Relaxed structures: Al0.8125Ga0.1875Sb/Al0.3125Ga0.6875Sb on Al0.3125Ga0.6875Sb(001)

Each layer is strained to the substrate's lattice, and an alloy is one quasirandom cell.

Bulk Al0.8125Ga0.1875Sb, strained in its (001) plane (Al0.8125Ga0.1875Sb), relaxed in r2SCAN+rVV10:
{"group": "C2", "cell": {"a": 12.252, "b": 12.252, "c": 12.372, "beta": 90.0}, "sites": [["Al", "2a", 0, 0.2505, 0], ["Al", "2b", 0, 0.2505, 0.5], ["Al", "2b", 0, 0.7495, 0.5], ["Al", "4c", 0.0001, 0.9997, 0.7503], ["Al", "4c", 0.2495, 0.5, 0.5], ["Al", "4c", 0.2495, 0.5, 0.0002], ["Al", "4c", 0.2497, 0.7499, 0.2495], ["Al", "4c", 0.2497, 0.7501, 0.7501], ["Ga", "2a", 0, 0.7494, 0], ["Ga", "4c", 0, 0.5003, 0.2497], ["Sb", "4c", 0.1242, 0.625, 0.875], ["Sb", "4c", 0.1246, 0.6246, 0.3744], ["Sb", "4c", 0.1246, 0.3754, 0.1256], ["Sb", "4c", 0.1247, 0.8745, 0.1241], ["Sb", "4c", 0.1247, 0.3755, 0.6259], ["Sb", "4c", 0.1251, 0.8749, 0.6247], ["Sb", "4c", 0.1251, 0.1251, 0.8753], ["Sb", "4c", 0.1252, 0.125, 0.375]]}

A superlattice of the two layers (28 Al, 20 Ga and 48 Sb atoms), relaxed in r2SCAN:
96
Lattice="8.6635 0 0 0 8.6635 0 0 0 36.9531" pbc="T T T"
Al 0.001 4.336 0.779
Ga 4.332 4.336 0.781
Al 0.001 8.659 0.783
Al 4.331 8.66 0.787
Sb 2.173 4.334 2.319
Sb 6.491 4.338 2.322
Sb 2.167 8.661 2.331
Sb 6.496 8.656 2.334
Al 2.17 2.171 3.869
Al 6.493 2.17 3.872
Al 2.169 6.493 3.87
Ga 6.491 6.491 3.87
Sb 0 2.168 5.411
Sb 4.331 2.172 5.422
Sb 4.337 6.492 5.417
Sb 8.655 6.496 5.405
Al 4.335 -0.001 6.962
Ga 4.335 4.334 6.957
Al 8.66 4.333 6.954
Al 8.66 8.662 6.958
Sb 6.496 0.001 8.511
Sb 2.172 4.334 8.495
Sb 6.491 4.332 8.5
Sb 2.167 8.662 8.507
Al 2.17 2.171 10.052
Al 6.493 2.171 10.053
Al 2.171 6.493 10.052
Al 6.493 6.493 10.052
Sb 4.333 2.173 11.609
Sb 8.661 2.168 11.597
Sb 0 6.497 11.594
Sb 4.332 6.491 11.606
Ga 4.334 4.334 13.15
Al 8.662 4.335 13.142
Al 4.333 8.661 13.15
Al 8.662 8.661 13.147
Sb 2.167 0.002 14.692
Sb 2.171 4.33 14.682
Sb 6.492 4.337 14.69
Sb 6.496 8.657 14.701
Al 2.171 2.171 16.236
Al 6.492 2.17 16.24
Al 2.17 6.493 16.229
Ga 6.491 6.491 16.235
Sb 0.001 2.168 17.78
Sb 4.331 2.173 17.793
Sb 4.335 6.49 17.78
Sb 8.659 6.496 17.766
Ga 4.332 4.337 19.328
Al 8.662 4.337 19.32
Al 0 8.659 19.321
Al 4.333 8.659 19.328
Sb 2.172 4.335 20.865
Sb 6.492 4.338 20.861
Sb 2.165 8.661 20.871
Sb 6.5 8.656 20.867
Ga 2.169 2.168 22.401
Al 6.496 2.167 22.4
Ga 2.169 6.496 22.402
Ga 6.495 6.495 22.399
Sb 0.008 2.168 23.934
Sb 4.325 2.166 23.937
Sb 4.335 6.498 23.928
Sb 8.661 6.496 23.924
Ga 0.001 4.336 25.457
Ga 4.331 4.336 25.458
Ga 0.002 8.66 25.458
Ga 4.331 8.66 25.458
Sb 6.496 0 26.987
Sb 2.166 4.341 26.98
Sb 6.498 4.332 26.983
Sb 2.169 8.654 26.984
Al 2.167 2.168 28.515
Ga 6.494 2.169 28.513
Ga 2.169 6.495 28.51
Ga 6.495 6.495 28.512
Sb 8.655 2.165 30.048
Sb 0.003 6.499 30.037
Sb 4.329 6.491 30.044
Sb 4.339 2.172 30.055
Ga 4.332 4.336 31.585
Al 8.661 4.337 31.582
Al 4.334 8.659 31.59
Al 8.662 8.659 31.589
Sb 2.168 0.001 33.135
Sb 2.173 4.331 33.123
Sb 6.49 4.341 33.119
Sb 6.496 8.653 33.132
Ga 2.172 2.171 34.663
Al 6.494 2.17 34.659
Ga 2.172 6.493 34.659
Ga 6.493 6.491 34.661
Sb 0.005 2.168 36.194
Sb 4.328 2.172 36.205
Sb 0.001 6.496 36.183
Sb 4.331 6.491 36.194
